Relaxed crystal structures

NaPbLaCl6 (P3), relaxed in r2SCAN+rVV10:
{"group": "P3", "cell": {"a": 7.534, "c": 4.448}, "sites": [["La", "1b", "1/3", "2/3", 0.25], ["Pb", "1c", "2/3", "1/3", 0.7604], ["Na", "1a", 0, 0, 0.9859], ["Cl", "3d", 0.3749, 0.0751, 0.251], ["Cl", "3d", 0.612, 0.9085, 0.751]]}

LiPbLaCl6 (P3), relaxed in r2SCAN+rVV10:
{"group": "P3", "cell": {"a": 7.307, "c": 4.548}, "sites": [["La", "1b", "1/3", "2/3", 0.25], ["Pb", "1c", "2/3", "1/3", 0.7609], ["Li", "1a", 0, 0, 0.0149], ["Cl", "3d", 0.3639, 0.0772, 0.2468], ["Cl", "3d", 0.6205, 0.9084, 0.7526]]}

LiBaLaCl6 (P3), relaxed in r2SCAN+rVV10:
{"group": "P3", "cell": {"a": 7.45, "c": 4.625}, "sites": [["La", "1b", "1/3", "2/3", 0.25], ["Ba", "1c", "2/3", "1/3", 0.7464], ["Li", "1a", 0, 0, 0.0345], ["Cl", "3d", 0.354, 0.0685, 0.2464], ["Cl", "3d", 0.6141, 0.8997, 0.7537]]}

LiCaLaCl6 (P3), relaxed in r2SCAN+rVV10:
{"group": "P3", "cell": {"a": 7.216, "c": 4.472}, "sites": [["La", "1b", "1/3", "2/3", 0.25], ["Ca", "1c", "2/3", "1/3", 0.7516], ["Li", "1a", 0, 0, 0.0224], ["Cl", "3d", 0.3726, 0.0842, 0.2466], ["Cl", "3d", 0.6232, 0.9182, 0.7517]]}

KLi2LaCl6 (P312), relaxed in r2SCAN+rVV10:
{"group": "P312", "cell": {"a": 6.905, "c": 6.334}, "sites": [["K", "1a", 0, 0, 0], ["Li", "1c", "1/3", "2/3", 0], ["Li", "1d", "1/3", "2/3", 0.5], ["La", "1f", "2/3", "1/3", 0.5], ["Cl", "6l", 0.0271, 0.3869, 0.7454]]}

KLaMgCl6 (P3), relaxed in r2SCAN+rVV10:
{"group": "P3", "cell": {"a": 7.018, "c": 4.945}, "sites": [["La", "1b", "1/3", "2/3", 0.25], ["K", "1c", "2/3", "1/3", 0.76], ["Mg", "1a", 0, 0, -0.0002], ["Cl", "3d", 0.3414, 0.0754, 0.2619], ["Cl", "3d", 0.6343, 0.8959, 0.7724]]}

LiRaLaCl6 (P3), relaxed in r2SCAN+rVV10:
{"group": "P3", "cell": {"a": 7.597, "c": 4.624}, "sites": [["La", "1b", "1/3", "2/3", 0.25], ["Ra", "1c", "2/3", "1/3", 0.7468], ["Li", "1a", 0, 0, 0.0769], ["Cl", "3d", 0.3452, 0.0614, 0.2471], ["Cl", "3d", 0.6061, 0.8961, 0.7538]]}

LiSrLaCl6 (P3), relaxed in r2SCAN+rVV10:
{"group": "P3", "cell": {"a": 7.319, "c": 4.536}, "sites": [["La", "1b", "1/3", "2/3", 0.25], ["Sr", "1c", "2/3", "1/3", 0.7468], ["Li", "1a", 0, 0, 0.0211], ["Cl", "3d", 0.3658, 0.0782, 0.2459], ["Cl", "3d", 0.62, 0.9091, 0.7522]]}

NaPbLaCl6 (P-6), relaxed in r2SCAN+rVV10:
{"group": "P-6", "cell": {"a": 7.588, "c": 4.386}, "sites": [["Na", "1a", 0, 0, 0], ["Pb", "1c", "1/3", "2/3", 0], ["La", "1f", "2/3", "1/3", 0.5], ["Cl", "3j", 0.3966, 0.0895, 0], ["Cl", "3k", 0.0731, 0.7083, 0.5]]}

KPbLaCl6 (P-6), relaxed in r2SCAN+rVV10:
{"group": "P-6", "cell": {"a": 7.834, "c": 4.297}, "sites": [["K", "1a", 0, 0, 0], ["Pb", "1c", "1/3", "2/3", 0], ["La", "1f", "2/3", "1/3", 0.5], ["Cl", "3j", 0.4141, 0.0883, 0], ["Cl", "3k", 0.0738, 0.7092, 0.5]]}

BaLaAgCl6 (P3), relaxed in r2SCAN+rVV10:
{"group": "P3", "cell": {"a": 7.553, "c": 4.584}, "sites": [["La", "1b", "1/3", "2/3", 0.25], ["Ba", "1c", "2/3", "1/3", 0.7491], ["Ag", "1a", 0, 0, 0.0063], ["Cl", "3d", 0.3633, 0.0672, 0.2493], ["Cl", "3d", 0.6119, 0.8999, 0.7519]]}
